Relaxed point defects in Ba3Sc2O5Cu2Te2 (I4/mmm)

Each is one defect in a periodic cell, named by the atoms that it adds and removes. Nearby atoms may have rearranged, and its site needn't be the most stable one. Unless it was free, the lattice is the bulk crystal's, which may come from another functional.

One O vacancy (Ba15Cu10O24Sc10Te10, charge +2), loosely relaxed in r2SCAN:
69
Lattice="8.4724 4.2362 0 4.2362 -8.4724 0 2.1181 2.1181 -14.5458" pbc="T T T"
O 6.366 -6.29 -14.527
O 6.34 -2.186 -14.524
O 10.593 -2.119 -14.543
Sc 10.597 -2.119 -12.58
Sc 6.344 -1.853 -12.586
Sc 2.13 1.852 -12.588
Sc 10.596 2.036 -12.591
Sc 6.353 2.2 -12.586
O 10.639 -4.197 -12.281
O 4.342 -2.289 -12.271
O 8.375 -2.226 -12.29
O 12.806 -2.014 -12.288
O 10.548 -0.04 -12.283
O 6.294 0.091 -12.341
O 8.475 2.117 -12.345
O 4.132 2.29 -12.273
O 10.654 4.145 -12.344
Ba 4.237 -0.002 -10.553
Ba 8.492 0.014 -10.578
Ba 8.463 4.223 -10.576
Ba 8.588 -4.22 -10.479
Ba 12.614 -0.012 -10.482
Te 6.364 -6.306 -8.919
Te 6.363 -2.158 -8.919
Te 6.374 2.057 -8.801
Te 10.59 2.182 -8.798
Te 10.603 -2.121 -8.735
Cu 6.362 -4.232 -7.272
Cu 4.299 -2.104 -7.287
Cu 8.41 -2.113 -7.272
Cu 12.799 -2.13 -7.266
Cu 6.378 -0.13 -7.263
Cu 2.092 0.135 -7.272
Cu 10.568 0.07 -7.252
Cu 4.213 2.119 -7.29
Cu 10.577 -4.307 -7.247
Cu 8.48 2.107 -7.237
Te 4.24 -4.224 -5.736
Te 8.461 -4.246 -5.716
Te 4.233 0.005 -5.748
Te 8.465 -0.016 -5.7
Te 8.47 4.24 -5.714
Ba 6.35 -6.359 -3.954
Ba 2.122 -2.12 -3.969
Ba 10.596 -2.116 -3.968
Ba 6.336 -2.12 -3.941
Ba 6.355 2.121 -3.949
O 4.237 -6.355 -2.233
O 6.354 -4.236 -2.209
O 10.589 -4.236 -2.216
O 4.229 -2.12 -2.182
O 8.474 -2.122 -2.224
O 2.116 -0.01 -2.218
O 6.352 0.001 -2.189
O 10.594 0.006 -2.224
O 4.233 2.12 -2.222
O 8.478 2.119 -2.188
Sc 4.242 -4.253 -1.972
Sc 8.472 -4.235 -1.992
Sc 4.227 0.003 -1.988
Sc 8.48 -0.004 -1.999
Sc 8.467 4.251 -1.976
Ba 2.115 -2.12 -0.177
Ba 6.403 -6.337 -0.11
Ba 6.381 -2.077 -0.1
Ba 10.543 -2.134 -0.117
Ba 6.332 2.076 -0.104
O 8.503 -0.058 -0.009
O 4.207 0.061 -0.003

One O vacancy (Ba15Cu10O24Sc10Te10, charge +1, atomic moments summing to 0.4 μB), loosely relaxed in r2SCAN:
69
Lattice="8.4724 4.2362 0 4.2362 -8.4724 0 2.1181 2.1181 -14.5458" pbc="T T T"
O 6.364 -6.312 -14.529
O 6.347 -2.164 -14.528
Sc 10.597 -2.12 -12.58
Sc 6.356 -1.953 -12.575
Sc 2.127 1.95 -12.575
Sc 10.597 2.079 -12.585
Sc 6.358 2.152 -12.582
O 10.617 -4.224 -12.313
O 4.283 -2.187 -12.302
O 8.438 -2.169 -12.314
O 12.752 -2.071 -12.311
O 6.342 0.038 -12.324
O 10.575 -0.017 -12.314
O 8.477 2.115 -12.334
O 4.198 2.185 -12.301
O 10.612 4.195 -12.326
Ba 4.242 -0.003 -10.588
Ba 8.506 0.009 -10.597
Ba 8.456 4.225 -10.596
Ba 8.563 -4.23 -10.547
Ba 12.637 -0.004 -10.547
Te 6.369 -6.32 -8.901
Te 6.374 -2.142 -8.893
Te 10.607 -2.116 -8.777
Te 6.362 2.068 -8.819
Te 10.601 2.17 -8.812
Cu 10.575 -4.288 -7.272
Cu 6.358 -4.232 -7.274
Cu 4.3 -2.098 -7.284
Cu 8.446 -2.098 -7.274
Cu 12.785 -2.128 -7.269
Cu 6.377 -0.11 -7.258
Cu 2.086 0.12 -7.277
Cu 10.542 0.067 -7.272
Cu 4.224 2.108 -7.285
Cu 8.474 2.114 -7.268
Te 4.228 -4.229 -5.737
Te 8.463 -4.239 -5.717
Te 4.227 0.003 -5.725
Te 8.459 0 -5.689
Te 8.465 4.236 -5.71
Ba 6.347 -6.355 -3.94
Ba 2.117 -2.119 -3.946
Ba 6.34 -2.124 -3.931
Ba 10.591 -2.119 -3.946
Ba 6.351 2.12 -3.934
O 4.234 -6.356 -2.229
O 6.351 -4.237 -2.212
O 10.589 -4.238 -2.215
O 4.228 -2.123 -2.196
O 8.468 -2.122 -2.224
O 2.116 -0.007 -2.217
O 6.351 -0.001 -2.202
O 10.591 0.003 -2.219
O 4.232 2.118 -2.224
O 8.475 2.119 -2.196
Sc 4.239 -4.25 -1.966
Sc 8.47 -4.235 -1.982
Sc 4.229 0 -1.98
Sc 8.474 -0.003 -1.986
Sc 8.467 4.244 -1.97
Ba 6.39 -6.349 -0.057
Ba 2.117 -2.121 -0.103
Ba 6.377 -2.095 -0.055
Ba 10.556 -2.127 -0.062
Ba 6.333 2.092 -0.057
O 8.475 -4.237 -0.001
O 4.224 0.025 -0.002
O 8.487 -0.029 -0.006

One Te vacancy (Ba15Cu10O25Sc10Te9, charge +2), relaxed in r2SCAN:
69
Lattice="8.4724 4.2362 0 4.2362 -8.4724 0 2.1181 2.1181 -14.5458" pbc="T T T"
O 10.598 2.143 -14.543
Sc 6.359 -6.357 -12.653
Sc 6.362 -2.133 -12.583
Sc 10.596 -2.127 -12.584
Sc 6.349 2.114 -12.587
Sc 10.592 2.121 -12.582
O 6.355 -4.266 -12.273
O 10.596 -4.243 -12.299
O 4.24 -2.124 -12.31
O 8.483 -2.136 -12.326
O 12.733 -2.124 -12.287
O 6.348 -0.012 -12.337
O 10.605 0.002 -12.332
O 4.217 2.112 -12.281
O 8.468 2.126 -12.332
O 10.594 4.256 -12.283
Ba 8.48 -4.249 -10.673
Ba 4.238 -0.007 -10.68
Ba 8.479 -0.004 -10.683
Ba 12.709 -0.003 -10.677
Ba 8.477 4.239 -10.673
Te 6.375 -2.113 -8.957
Te 10.584 -2.107 -8.943
Te 6.375 2.099 -8.924
Te 10.586 2.114 -8.935
Cu 10.586 -4.227 -7.358
Cu 4.254 -2.082 -7.364
Cu 8.463 -2.064 -7.323
Cu 6.39 -0.011 -7.311
Cu 10.539 -0.007 -7.308
Cu 8.506 2.033 -7.285
Cu 6.333 -3.66 -6.997
Cu 12.172 -2.13 -7.009
Cu 2.13 -0.546 -6.993
Cu 4.789 2.141 -6.988
Te 4.219 -4.225 -5.77
Te 8.471 -4.21 -5.764
Te 4.253 -0.004 -5.753
Te 8.466 4.216 -5.763
Te 8.464 -0.019 -5.712
Ba 6.362 -6.351 -3.956
Ba 2.126 -2.141 -3.886
Ba 6.356 -2.116 -3.868
Ba 10.581 -2.112 -3.886
Ba 6.358 2.109 -3.884
O 4.248 -6.356 -2.27
O 10.593 -4.237 -2.252
O 2.123 0 -2.267
O 6.361 -4.245 -2.228
O 4.238 -2.127 -2.221
O 8.471 -2.119 -2.215
O 6.352 0 -2.214
O 10.594 -0.01 -2.216
O 4.234 2.116 -2.239
O 8.479 2.113 -2.25
Sc 4.247 -4.253 -1.968
Sc 8.477 -4.242 -1.968
Sc 4.226 0.002 -1.971
Sc 8.472 0.002 -1.962
Sc 8.483 4.241 -2.006
Ba 6.369 -6.346 -0.047
O 4.24 -4.277 -0.001
O 8.496 -4.255 0
Ba 2.137 -2.137 -0.03
Ba 6.356 -2.121 -0.005
Ba 10.575 -2.113 -0.027
O 0.011 0.007 -0.044
O 4.206 0.008 -0.004
Ba 6.35 2.103 -0.029

One Te vacancy (Ba15Cu10O25Sc10Te9, charge -2, atomic moments summing to 0.9 μB), loosely relaxed in r2SCAN:
69
Lattice="8.4724 4.2362 0 4.2362 -8.4724 0 2.1181 2.1181 -14.5458" pbc="T T T"
Ba 8.431 -4.244 -14.482
O 6.307 -2.102 -14.523
O 10.541 -2.129 -14.519
O 14.815 -2.119 -14.509
Ba 4.197 0.013 -14.494
Ba 8.442 -0.005 -14.52
Ba 12.69 -0.029 -14.49
O 6.342 2.128 -14.519
O 10.577 2.079 -14.521
Ba 8.462 4.243 -14.489
Sc 6.309 -6.356 -12.49
Sc 6.302 -2.107 -12.542
Sc 10.541 -2.132 -12.529
Sc 6.32 2.122 -12.534
Sc 10.559 2.096 -12.539
O 6.306 -4.219 -12.341
O 10.546 -4.243 -12.287
O 4.193 -2.121 -12.276
O 8.417 -2.117 -12.304
O 12.653 -2.125 -12.348
O 6.309 0.006 -12.294
O 10.545 -0.015 -12.293
O 4.204 2.117 -12.309
O 8.44 2.108 -12.29
O 10.544 4.213 -12.348
Ba 8.423 -0.015 -10.557
Ba 8.368 -4.25 -10.516
Ba 4.123 0.022 -10.531
Ba 12.702 -0.028 -10.528
Ba 8.467 4.248 -10.528
Cu 6.308 -6.353 -9.02
Te 10.602 -2.126 -8.805
Te 6.213 2.126 -8.771
Te 10.494 2.105 -8.788
Te 6.28 -2.109 -8.747
Cu 6.423 -4.521 -7.475
Cu 2.205 0.215 -7.492
Cu 3.821 2.124 -7.381
Cu 8.456 -2.084 -7.264
Cu 10.599 -0.021 -7.263
Cu 10.635 -4.214 -7.213
Cu 4.085 -2.075 -7.175
Cu 6.431 0.026 -7.231
Cu 8.33 2.08 -7.2
Te 4.288 -4.294 -5.794
Te 8.558 4.268 -5.779
Te 8.472 -4.238 -5.704
Te 4.254 0.049 -5.689
Te 8.501 -0.017 -5.64
Ba 6.342 -6.353 -3.944
Ba 2.141 -2.116 -3.944
Ba 6.326 -2.132 -3.939
Ba 10.62 -2.138 -3.939
Ba 6.375 2.137 -3.928
O 4.231 -6.359 -2.193
O 6.333 -4.237 -2.194
O 10.584 -4.242 -2.175
O 4.226 -2.117 -2.187
O 8.463 -2.129 -2.206
O 2.113 0.001 -2.19
O 6.349 -0.003 -2.195
O 10.58 -0.011 -2.22
O 4.232 2.121 -2.217
O 8.477 2.109 -2.181
Sc 4.213 -4.239 -1.95
Sc 4.228 0.01 -1.953
Sc 8.466 -0.017 -1.951
Sc 8.453 -4.24 -1.95
Sc 8.47 4.231 -1.933

One Te vacancy (Ba15Cu10O25Sc10Te9, charge +1, atomic moments summing to 0.3 μB), relaxed in r2SCAN:
69
Lattice="8.4724 4.2362 0 4.2362 -8.4724 0 2.1181 2.1181 -14.5458" pbc="T T T"
Ba 4.246 -0.003 -14.542
Ba 12.701 -0.009 -14.535
O 10.604 2.115 -14.544
Ba 8.482 4.229 -14.536
Sc 6.359 -6.358 -12.614
Sc 6.35 -2.12 -12.575
Sc 10.584 -2.139 -12.574
Sc 6.361 2.128 -12.573
Sc 10.603 2.111 -12.573
O 6.349 -4.247 -12.324
O 10.595 -4.242 -12.289
O 4.239 -2.12 -12.296
O 8.469 -2.135 -12.319
O 12.717 -2.131 -12.337
O 6.347 0.002 -12.331
O 10.605 -0.01 -12.327
O 4.233 2.117 -12.331
O 8.481 2.129 -12.328
O 10.599 4.239 -12.332
Ba 8.478 0.004 -10.677
Ba 8.44 -4.288 -10.627
Ba 4.209 0.034 -10.637
Ba 12.74 -0.041 -10.639
Ba 8.516 4.268 -10.624
Te 6.358 -2.096 -8.931
Te 10.56 -2.128 -8.93
Te 6.4 2.112 -8.92
Te 10.607 2.087 -8.923
Cu 10.574 -4.243 -7.301
Cu 4.256 -2.097 -7.339
Cu 8.446 -2.029 -7.307
Cu 6.419 0.008 -7.291
Cu 10.54 -0.039 -7.291
Cu 8.537 2.057 -7.3
Cu 6.359 -3.839 -7.108
Cu 12.253 -2.137 -7.078
Cu 2.109 -0.394 -7.111
Cu 4.682 2.114 -7.087
Te 4.234 -4.237 -5.781
Te 8.468 -4.225 -5.764
Te 4.237 0.002 -5.77
Te 8.472 4.222 -5.754
Te 8.472 0.005 -5.694
Ba 6.355 -6.351 -3.957
Ba 2.127 -2.124 -3.897
Ba 6.35 -2.118 -3.893
Ba 10.59 -2.121 -3.899
Ba 6.354 2.118 -3.897
O 4.245 -6.356 -2.255
O 4.233 2.118 -2.252
O 6.355 -4.243 -2.239
O 10.591 -4.237 -2.239
O 4.238 -2.12 -2.233
O 8.47 -2.123 -2.231
O 2.124 0.004 -2.249
O 6.356 0.002 -2.228
O 10.595 -0.009 -2.235
O 8.479 2.114 -2.242
Sc 4.24 -4.246 -1.965
Sc 8.47 -4.245 -1.965
Sc 4.233 0.008 -1.964
Sc 8.477 -0.003 -1.963
Sc 8.481 4.239 -1.987
Ba 6.352 -6.353 -0.002
O 8.465 -4.259 -0.001
O 4.233 -4.249 -0.001
Ba 6.355 -2.12 -0.001
O 0.011 0.003 -0.029
O 4.236 0.017 0

One Te vacancy (Ba15Cu10O25Sc10Te9, charge -1, atomic moments summing to 0.4 μB), loosely relaxed in r2SCAN:
69
Lattice="8.4724 4.2362 0 4.2362 -8.4724 0 2.1181 2.1181 -14.5458" pbc="T T T"
Ba 8.458 -4.257 -14.516
O 10.552 -2.131 -14.542
Ba 4.23 0.013 -14.524
Ba 8.476 -0.007 -14.541
Ba 12.722 -0.029 -14.525
O 6.396 2.12 -14.542
Ba 8.499 4.236 -14.52
Sc 6.344 -2.11 -12.564
Sc 10.577 -2.138 -12.557
Sc 6.374 2.121 -12.557
Sc 10.606 2.094 -12.568
Sc 6.358 -6.364 -12.547
O 6.351 -4.226 -12.388
O 12.695 -2.134 -12.395
O 4.257 2.119 -12.389
O 10.599 4.21 -12.387
O 10.593 -4.245 -12.287
O 4.239 -2.126 -12.282
O 8.459 -2.135 -12.303
O 6.35 0.003 -12.297
O 10.604 -0.019 -12.295
O 8.491 2.115 -12.305
Ba 8.417 -4.31 -10.578
Ba 12.785 -0.076 -10.597
Ba 8.476 -0.005 -10.596
Ba 4.172 0.062 -10.603
Ba 8.53 4.291 -10.582
Te 6.366 -2.142 -8.833
Te 10.694 -2.101 -8.803
Te 6.254 2.11 -8.812
Te 10.591 2.154 -8.832
Cu 6.323 -4.277 -7.381
Cu 2.143 0.06 -7.376
Cu 10.585 -4.228 -7.29
Cu 4.246 -2.094 -7.256
Cu 8.525 -2.054 -7.281
Cu 6.428 -0.01 -7.278
Cu 10.516 0.037 -7.285
Cu 8.421 2.086 -7.283
Cu 5.106 -6.371 -7.219
Cu 3.36 2.134 -7.239
Te 4.203 -4.266 -5.781
Te 8.461 -4.24 -5.774
Te 4.264 0.036 -5.77
Te 8.486 4.245 -5.761
Te 8.475 0.005 -5.664
Ba 6.342 -2.126 -3.951
Ba 6.351 -6.36 -3.928
Ba 2.137 -2.105 -3.946
Ba 10.605 -2.141 -3.942
Ba 6.36 2.132 -3.935
O 4.237 -6.357 -2.229
O 6.348 -4.236 -2.237
O 10.589 -4.241 -2.215
O 4.241 -2.119 -2.233
O 8.469 -2.132 -2.244
O 2.131 -0.006 -2.227
O 6.362 -0.007 -2.234
O 10.595 -0.009 -2.248
O 4.243 2.115 -2.246
O 8.485 2.107 -2.232
Sc 4.229 -4.24 -1.97
Sc 8.467 -4.245 -1.968
Sc 4.25 0.004 -1.968
Sc 8.481 -0.014 -1.979
Sc 8.479 4.228 -1.973
O 4.227 -4.207 0.001
O 0.01 -0.009 -0.018
O 8.491 -0.047 -0.005

One Te vacancy (Ba15Cu10O25Sc10Te9, charge -3, atomic moments summing to 0.5 μB), relaxed in r2SCAN:
69
Lattice="8.4724 4.2362 0 4.2362 -8.4724 0 2.1181 2.1181 -14.5458" pbc="T T T"
O 6.35 -6.35 -14.507
Ba 8.417 -4.259 -14.462
O 6.312 -2.072 -14.522
O 10.503 -2.117 -14.523
Ba 12.707 -0.05 -14.46
Ba 4.18 0.036 -14.466
Ba 8.442 -0.001 -14.518
O 6.365 2.124 -14.526
O 10.587 2.052 -14.52
Ba 8.476 4.262 -14.468
Sc 6.308 -2.098 -12.54
Sc 10.537 -2.133 -12.532
Sc 6.335 2.126 -12.542
Sc 10.573 2.088 -12.54
Sc 6.314 -6.357 -12.421
O 6.312 -4.198 -12.389
O 12.64 -2.129 -12.406
O 4.234 2.118 -12.366
O 10.557 4.192 -12.402
O 10.553 -4.242 -12.303
O 4.203 -2.12 -12.274
O 8.415 -2.111 -12.291
O 6.323 0.016 -12.289
O 10.553 -0.022 -12.282
O 8.456 2.1 -12.288
Ba 8.371 -4.265 -10.525
Ba 4.133 0.03 -10.525
Ba 8.44 -0.011 -10.548
Ba 12.735 -0.042 -10.514
Ba 8.497 4.249 -10.534
Cu 6.391 -6.373 -9.317
Te 10.635 -2.155 -8.815
Te 6.245 2.123 -8.755
Te 6.339 -2.144 -8.719
Te 10.551 2.132 -8.736
Cu 6.31 -4.78 -7.452
Cu 2.078 0.519 -7.456
Cu 3.871 2.124 -7.489
Cu 8.55 -2.16 -7.258
Cu 10.535 -0.055 -7.266
Cu 10.567 -4.232 -7.179
Cu 4.202 -2.016 -7.173
Cu 6.322 0.008 -7.208
Cu 8.388 2.09 -7.222
Te 4.251 -4.277 -5.802
Te 8.519 4.268 -5.765
Te 8.457 -0.026 -5.652
Te 8.456 -4.241 -5.638
Te 4.219 0.055 -5.614
Ba 6.32 -6.343 -3.947
Ba 2.119 -2.115 -3.935
Ba 6.317 -2.135 -3.938
Ba 10.605 -2.133 -3.922
Ba 6.368 2.142 -3.91
O 4.221 -6.351 -2.179
O 6.321 -4.231 -2.204
O 4.22 -2.114 -2.192
O 8.454 -2.127 -2.207
O 2.11 0.005 -2.184
O 6.353 -0.004 -2.184
O 10.576 -0.006 -2.226
O 4.224 2.125 -2.217
O 8.472 2.109 -2.166
O 10.577 -4.239 -2.142
Sc 8.442 -4.239 -1.952
Sc 4.229 0.014 -1.96
Sc 4.205 -4.227 -1.944
Sc 8.465 -0.021 -1.944
Sc 8.467 4.236 -1.914

One Ba vacancy (Ba14Cu10O25Sc10Te10, charge -2), relaxed in r2SCAN:
69
Lattice="8.4724 4.2362 0 4.2362 -8.4724 0 2.1181 2.1181 -14.5458" pbc="T T T"
Sc 6.38 -6.324 -12.611
Sc 6.391 -2.136 -12.608
Sc 10.575 -2.146 -12.607
Sc 6.327 2.137 -12.61
Sc 10.594 2.122 -12.586
O 6.295 -4.23 -12.261
O 10.659 -4.239 -12.263
O 4.236 -2.116 -12.312
O 12.712 -2.114 -12.278
O 8.482 -2.05 -12.264
O 6.362 0.002 -12.269
O 10.598 0.009 -12.305
O 4.237 2.056 -12.263
O 8.481 2.12 -12.309
O 10.593 4.234 -12.304
Ba 8.483 -4.227 -10.751
Ba 4.253 -0.022 -10.635
Ba 8.477 0.019 -10.631
Ba 12.694 -0.001 -10.631
Ba 8.493 4.249 -10.634
Te 6.38 -6.327 -8.865
Te 10.597 -2.126 -8.851
Te 6.384 -2.122 -8.846
Te 6.354 2.136 -8.843
Te 10.606 2.129 -8.803
Cu 6.365 -4.229 -7.279
Cu 10.56 -4.23 -7.269
Cu 8.501 -2.165 -7.27
Cu 4.292 -2.109 -7.266
Cu 12.738 -2.144 -7.3
Cu 6.307 0.002 -7.287
Cu 10.586 -0.02 -7.274
Cu 2.101 0.063 -7.28
Cu 4.247 2.109 -7.273
Cu 8.46 2.121 -7.272
Te 4.242 -4.253 -5.729
Te 8.454 -4.261 -5.691
Te 4.211 0.005 -5.706
Te 8.453 -0.01 -5.737
Te 8.468 4.238 -5.713
Ba 2.115 -2.143 -3.932
Ba 6.338 -2.102 -3.926
Ba 10.57 -2.126 -3.921
Ba 6.375 2.121 -3.922
Ba 6.345 -6.358 -3.809
O 4.17 -6.351 -2.295
O 6.355 -4.172 -2.294
O 10.588 -4.239 -2.279
O 4.23 -2.12 -2.288
O 8.469 -2.115 -2.254
O 2.111 -0.069 -2.297
O 4.296 2.114 -2.296
O 8.471 2.111 -2.253
O 6.355 -0.003 -2.247
O 10.585 0 -2.248
Sc 8.47 -0.003 -1.976
Sc 4.266 -4.256 -1.945
Sc 8.449 -4.266 -1.945
Sc 4.201 0.02 -1.947
Sc 8.489 4.265 -1.95
O 4.127 -4.071 -0.004
O 8.635 -4.116 -0.003
Ba 2.128 -2.095 -0.005
Ba 6.344 -2.14 -0.003
Ba 10.617 -2.131 -0.007
O 4.347 -0.164 -0.006
O 8.473 0.002 -0.008
Ba 6.329 2.132 -0.006
O 8.312 4.12 -0.007

One Cu vacancy (Ba15Cu9O25Sc10Te10, charge -1), relaxed in r2SCAN:
69
Lattice="8.4724 4.2362 0 4.2362 -8.4724 0 2.1181 2.1181 -14.5458" pbc="T T T"
Ba 4.234 -0.005 -14.538
O 2.127 2.119 -14.544
Sc 6.358 -6.36 -12.566
Sc 6.349 -2.118 -12.567
Sc 10.589 -2.12 -12.575
Sc 6.353 2.12 -12.575
Sc 10.585 2.111 -12.575
O 6.351 -4.239 -12.323
O 10.592 -4.236 -12.324
O 4.23 -2.123 -12.334
O 8.47 -2.118 -12.335
O 12.709 -2.12 -12.335
O 6.353 0.002 -12.344
O 10.586 -0.005 -12.32
O 4.238 2.116 -12.326
O 8.469 2.115 -12.32
O 10.589 4.229 -12.338
Ba 8.464 -4.239 -10.604
Ba 4.237 -0.008 -10.594
Ba 8.456 -0.009 -10.6
Ba 12.715 -0.003 -10.598
Ba 8.486 4.242 -10.601
Te 6.357 -6.321 -8.832
Te 6.351 -2.158 -8.838
Te 10.592 -2.12 -8.847
Te 6.364 2.115 -8.833
Te 10.588 2.106 -8.83
Cu 10.563 -4.23 -7.255
Cu 4.253 -2.095 -7.271
Cu 8.461 -2.093 -7.273
Cu 12.715 -2.138 -7.278
Cu 6.32 -0.053 -7.299
Cu 2.13 0.037 -7.294
Cu 10.598 -0.022 -7.251
Cu 4.243 2.115 -7.271
Cu 8.473 2.119 -7.272
Te 4.262 -4.237 -5.739
Te 8.434 -4.231 -5.73
Te 4.233 0.002 -5.692
Te 8.448 0.013 -5.707
Te 8.476 4.227 -5.707
Ba 6.351 -6.338 -3.951
Ba 10.587 -2.117 -3.96
Ba 2.122 -2.14 -3.941
Ba 6.346 -2.13 -3.949
Ba 6.345 2.136 -3.942
O 4.236 -6.357 -2.226
O 6.351 -4.235 -2.214
O 10.595 -4.235 -2.202
O 4.231 -2.12 -2.219
O 8.468 -2.117 -2.233
O 2.119 -0.001 -2.224
O 6.348 0.002 -2.226
O 10.582 -0.005 -2.204
O 4.234 2.122 -2.227
O 8.471 2.117 -2.225
Sc 4.23 -4.241 -1.979
Sc 8.474 -4.231 -1.982
Sc 4.234 0.003 -1.977
Sc 8.464 -0.003 -1.976
Sc 8.476 4.237 -1.973
Ba 6.351 -6.351 0.001
O 4.234 -4.246 0
O 8.469 -4.233 -0.004
Ba 6.346 -2.125 -0.006
Ba 10.593 -2.121 -0.008
O 4.238 0.008 -0.003
O 8.457 -0.009 -0.002
Ba 6.355 2.122 0

One Sc vacancy (Ba15Cu10O25Sc9Te10, charge -3), loosely relaxed in r2SCAN:
69
Lattice="8.4724 4.2362 0 4.2362 -8.4724 0 2.1181 2.1181 -14.5458" pbc="T T T"
Ba 8.277 -4.42 -14.339
Ba 12.896 -0.202 -14.336
Ba 4.054 0.2 -14.338
Ba 8.676 4.422 -14.337
Sc 10.515 -2.142 -12.579
Sc 6.333 -2.042 -12.579
Sc 10.615 2.041 -12.579
Sc 6.433 2.142 -12.58
O 12.498 -2.122 -12.35
O 10.593 -4.236 -12.296
O 6.351 -4.024 -12.345
O 4.239 -2.119 -12.297
O 8.436 -2.093 -12.256
O 6.38 0.038 -12.254
O 10.573 -0.039 -12.25
O 4.452 2.123 -12.346
O 8.513 2.092 -12.258
O 10.598 4.022 -12.349
Ba 8.355 -4.343 -10.727
Ba 12.818 -0.117 -10.727
Ba 4.132 0.116 -10.729
Ba 8.597 4.342 -10.729
Ba 8.478 0.001 -10.618
Te 10.537 -2.159 -8.87
Te 6.319 -2.068 -8.864
Te 10.62 2.078 -8.852
Te 6.402 2.159 -8.866
Te 6.354 -6.352 -8.652
Cu 10.586 -4.226 -7.279
Cu 6.37 -4.114 -7.252
Cu 4.237 -2.104 -7.278
Cu 8.416 -2.104 -7.281
Cu 12.58 -2.149 -7.252
Cu 10.572 -0.063 -7.3
Cu 6.328 0.05 -7.288
Cu 4.369 2.121 -7.25
Cu 8.511 2.142 -7.281
Cu 2.092 -0.099 -7.246
Te 4.218 -4.236 -5.72
Te 8.49 -4.231 -5.699
Te 4.226 -0.001 -5.699
Te 8.461 0.011 -5.724
Te 8.456 4.232 -5.672
Ba 6.353 -6.339 -3.9
Ba 2.131 -2.122 -3.886
Ba 6.354 -2.119 -3.94
Ba 10.581 -2.114 -3.885
Ba 6.356 2.097 -3.882
O 4.235 -6.332 -2.269
O 6.343 -4.211 -2.296
O 10.569 -4.244 -2.257
O 4.26 -2.108 -2.293
O 8.45 -2.131 -2.296
O 2.141 0.005 -2.266
O 6.368 -0.029 -2.288
O 10.59 -0.001 -2.306
O 4.236 2.118 -2.316
O 8.479 2.092 -2.261
Sc 8.452 -4.258 -1.962
Sc 4.218 -4.216 -1.962
Sc 4.256 0.02 -1.964
Sc 8.494 -0.024 -1.957
Sc 8.473 4.237 -2.038
O 8.478 4.238 -0.143
O 4.283 -4.187 -0.019
O 8.417 -4.194 -0.018
Ba 6.356 -2.119 -0.031
O 8.432 -0.059 -0.016
O 4.289 -0.043 -0.02

One interstitial O atom (Ba15Cu10O26Sc10Te10, charge -2), loosely relaxed in r2SCAN:
71
Lattice="8.4724 4.2362 0 4.2362 -8.4724 0 2.1181 2.1181 -14.5458" pbc="T T T"
Ba 8.499 -4.304 -14.541
Ba 4.313 0.014 -14.538
Ba 8.479 0.045 -14.536
Sc 6.322 -6.407 -12.598
O 10.581 -4.171 -12.576
Sc 6.411 -2.168 -12.582
Sc 10.574 -2.089 -12.603
O 6.405 -0.079 -12.587
O 4.184 2.083 -12.584
Sc 6.377 2.117 -12.634
O 8.571 2.141 -12.588
Sc 10.651 2.162 -12.608
O 6.39 -4.296 -12.288
O 4.301 -2.11 -12.296
O 8.495 -2.125 -12.268
O 12.681 -2.138 -12.291
O 10.601 0.042 -12.317
O 10.616 4.231 -12.244
Ba 12.722 0 -10.667
O 6.391 2.103 -10.726
Ba 8.665 -4.423 -10.639
Ba 4.448 0.147 -10.626
Ba 8.34 0.181 -10.647
Ba 8.31 4.07 -10.637
Te 6.29 -6.402 -8.911
Te 6.44 -2.203 -8.902
Te 10.561 -2.058 -8.899
Te 10.701 2.169 -8.863
Te 6.362 2.105 -7.917
Cu 6.359 -4.341 -7.272
Cu 12.636 -2.184 -7.294
Cu 4.401 -2.129 -7.258
Cu 8.499 -2.083 -7.286
Cu 2.113 0.036 -7.275
Cu 10.529 0.065 -7.285
Cu 10.598 -3.921 -7.102
Cu 6.371 -0.358 -7.089
Cu 3.883 2.135 -7.096
Cu 8.844 2.149 -7.071
Te 4.231 -4.253 -5.751
Te 8.4 -4.154 -5.622
Te 4.167 -0.076 -5.621
Te 8.535 -0.066 -5.593
Te 8.551 4.3 -5.602
Ba 6.357 2.124 -4.069
Ba 6.37 -6.336 -3.892
Ba 2.126 -2.156 -3.894
Ba 6.332 -2.115 -3.899
Ba 10.624 -2.136 -3.912
O 10.588 -4.246 -2.29
O 6.388 0.004 -2.269
O 4.255 2.133 -2.278
O 8.474 2.108 -2.302
O 4.248 -6.377 -2.245
O 6.362 -4.236 -2.241
O 4.246 -2.156 -2.221
O 8.488 -2.109 -2.246
O 2.109 -0.015 -2.223
O 10.629 -0.026 -2.246
Sc 4.25 0.002 -2.053
Sc 4.261 -4.268 -1.958
Sc 8.484 -4.222 -2.001
Sc 8.499 0.004 -2.007
Sc 8.464 4.202 -2
O 4.271 0.01 -0.152
O 4.268 -4.379 -0.011
O 12.589 -4.283 -0.036
O 8.49 -4.14 -0.038
Ba 10.601 -2.125 -0.016
O 8.609 0.039 -0.044
Ba 6.316 2.086 -0.044
